Relaxed structures from a DFT study of these cases:
- cleavage on the (111) plane of RuAl (Pm-3m)
- the (111) surface of RuAl (Pm-3m)

They can include metastable forms, forms that only their symmetry keeps from distorting, and reference structures, such as a clean host or a free molecule. Many lattices were held, and may come from another functional. Learned potentials proposed many of the starting structures, and made any amorphous part.

A slab (9 Al and 9 Ru atoms), relaxed in r2SCAN with the first 4 atoms held:
18
Lattice="4.2157 0 0 2.1079 3.6509 0 0 0 27.1" pbc="T T F"
Ru 2.108 1.217 12.274
Al 0 0 13.134
Ru 4.216 2.434 13.995
Al 2.108 1.217 14.855
Al 4.216 2.434 6.422
Ru 2.108 1.217 7.066
Al 0 0 7.988
Ru 4.216 2.434 8.863
Al 2.108 1.217 9.679
Ru 0 0 10.546
Al 4.216 2.434 11.424
Ru 0 0 15.721
Al 4.216 2.434 16.614
Ru 2.108 1.217 17.43
Al 0 0 18.255
Ru 4.216 2.434 19.242
Al 2.108 1.217 19.989
Ru 0 0 20.707

A slab (9 Al and 9 Ru atoms, net moment 1.9 μB), relaxed in r2SCAN with the first 4 atoms held:
18
Lattice="4.2157 0 0 2.1079 3.6509 0 0 0 27.1" pbc="T T F"
Ru 2.107 1.217 12.274
Al 4.215 0 13.134
Ru 4.215 2.434 13.995
Al 2.107 1.217 14.855
Al 4.215 2.434 6.421
Ru 2.107 1.217 7.064
Al 4.215 0 7.99
Ru 4.215 2.434 8.86
Al 2.107 1.217 9.679
Ru 4.215 0 10.547
Al 4.215 2.434 11.418
Ru 4.215 0 15.699
Al 4.215 2.434 16.612
Ru 2.107 1.217 17.441
Al 4.215 0 18.218
Ru 4.215 2.434 19.289
Al 2.107 1.217 19.977
Ru 4.215 0 20.706

A slab (18 Al and 18 Ru atoms, net moment 3.8 μB), relaxed in r2SCAN with the first 8 atoms held:
36
Lattice="4.2157 0 0 0 7.3018 0 0 0 27.1" pbc="T T F"
Ru 2.108 1.217 12.274
Ru 0 4.868 12.274
Al 0 0 13.134
Al 2.108 3.651 13.134
Ru 0 2.434 13.995
Ru 2.108 6.085 13.995
Al 2.108 1.217 14.855
Al 0 4.868 14.855
Al 0 2.434 6.421
Al 2.108 6.085 6.421
Ru 2.108 1.217 7.064
Ru 0 4.868 7.064
Al 0 0 7.989
Al 2.108 3.651 7.989
Ru 0 2.434 8.86
Ru 2.108 6.085 8.86
Al 2.108 1.217 9.678
Al 0 4.868 9.678
Ru 0 0 10.547
Ru 2.108 3.651 10.547
Al 0 2.434 11.418
Al 2.108 6.085 11.418
Ru 0 0 15.698
Ru 2.108 3.651 15.698
Al 0 2.434 16.611
Al 2.108 6.085 16.611
Ru 2.108 1.217 17.439
Ru 0 4.868 17.439
Al 0 0 18.218
Al 2.108 3.651 18.218
Ru 0 2.434 19.285
Ru 2.108 6.085 19.285
Al 2.108 1.217 19.975
Al 0 4.868 19.975
Ru 0 0 20.704
Ru 2.108 3.651 20.704

A slab (18 Al and 18 Ru atoms), relaxed in r2SCAN with the first 10 atoms held:
36
Lattice="4.2157 0 0 0 7.3018 0 0 0 28" pbc="T T F"
Al 0 0 12.273
Al 2.108 3.651 12.273
Ru 0 2.434 13.134
Ru 2.108 6.085 13.134
Al 2.108 1.217 13.994
Al 0 4.868 13.994
Ru 0 0 14.855
Ru 2.108 3.651 14.855
Al 0 2.434 15.716
Al 2.108 6.085 15.716
Ru 2.108 1.31 6.707
Al 0 7.101 7.088
Al 2.108 3.853 7.156
Ru 0 2.285 7.723
Ru 2.108 6.179 7.923
Al 0 4.829 8.784
Al 2.108 1.224 9.06
Ru 2.108 3.672 9.654
Ru 0 7.275 9.702
Al 0 2.435 10.509
Al 2.108 6.074 10.555
Ru 0 4.861 11.391
Ru 2.108 1.225 11.467
Ru 2.108 1.208 16.522
Ru 0 4.875 16.598
Al 2.108 3.661 17.434
Al 0 7.301 17.48
Ru 0 2.461 18.287
Ru 2.108 6.064 18.335
Al 2.108 1.209 18.929
Al 0 4.907 19.205
Ru 2.108 3.557 20.066
Ru 0 0.148 20.266
Al 2.108 5.882 20.833
Al 0 2.635 20.901
Ru 2.108 1.124 21.282

A slab (18 Al and 18 Ru atoms), relaxed in r2SCAN with the first 8 atoms held:
36
Lattice="4.2157 0 0 0 7.3018 0 0 0 27.1" pbc="T T F"
Ru 2.108 1.217 12.274
Ru 0 4.868 12.274
Al 0 0 13.134
Al 2.108 3.651 13.134
Ru 0 2.434 13.995
Ru 2.108 6.085 13.995
Al 2.108 1.217 14.855
Al 0 4.868 14.855
Al 0 2.432 6.416
Al 2.108 6.088 6.414
Ru 2.108 1.218 7.06
Ru 0 4.867 7.055
Al 2.108 3.652 7.993
Al 0 7.3 7.991
Ru 0 2.432 8.856
Ru 2.108 6.085 8.855
Al 2.108 1.216 9.675
Al 0 4.868 9.674
Ru 0 0.001 10.546
Ru 2.108 3.65 10.548
Al 0 2.434 11.414
Al 2.108 6.084 11.416
Ru 2.108 3.659 15.674
Ru 0 7.291 15.717
Al 0 2.43 16.527
Al 2.108 6.093 16.605
Ru 2.108 1.219 17.483
Ru 0 4.86 17.455
Al 2.108 3.646 18.154
Al 0 0.009 18.304
Ru 0 2.443 19.18
Ru 2.108 6.047 19.229
Al 2.108 1.115 20.05
Al 0 5.092 20.102
Ru 2.108 3.631 20.697
Ru 0 2.971 21.535

A slab (18 Al and 18 Ru atoms, net moment 4.8 μB), relaxed in r2SCAN with the first 10 atoms held:
36
Lattice="4.2157 0 0 0 7.3018 0 0 0 28" pbc="T T F"
Al 0 0 12.273
Al 2.108 3.651 12.273
Ru 0 2.434 13.134
Ru 2.108 6.085 13.134
Al 2.108 1.217 13.994
Al 0 4.868 13.994
Ru 0 0 14.855
Ru 2.108 3.651 14.855
Al 0 2.434 15.716
Al 2.108 6.085 15.716
Ru 2.108 1.279 6.556
Al 0 7.114 7.094
Al 2.108 3.807 7.155
Ru 0 2.3 7.8
Ru 2.108 6.165 7.949
Al 0 4.828 8.798
Al 2.108 1.229 9.013
Ru 2.108 3.672 9.656
Ru 0 7.283 9.702
Al 0 2.437 10.516
Al 2.108 6.08 10.56
Ru 0 4.862 11.404
Ru 2.108 1.225 11.459
Ru 2.108 1.208 16.53
Ru 0 4.873 16.585
Al 2.108 3.655 17.429
Al 0 7.299 17.473
Ru 0 2.453 18.287
Ru 2.108 6.064 18.333
Al 2.108 1.204 18.976
Al 0 4.907 19.191
Ru 2.108 3.571 20.04
Ru 0 0.133 20.189
Al 2.108 5.928 20.834
Al 0 2.622 20.895
Ru 2.108 1.155 21.433
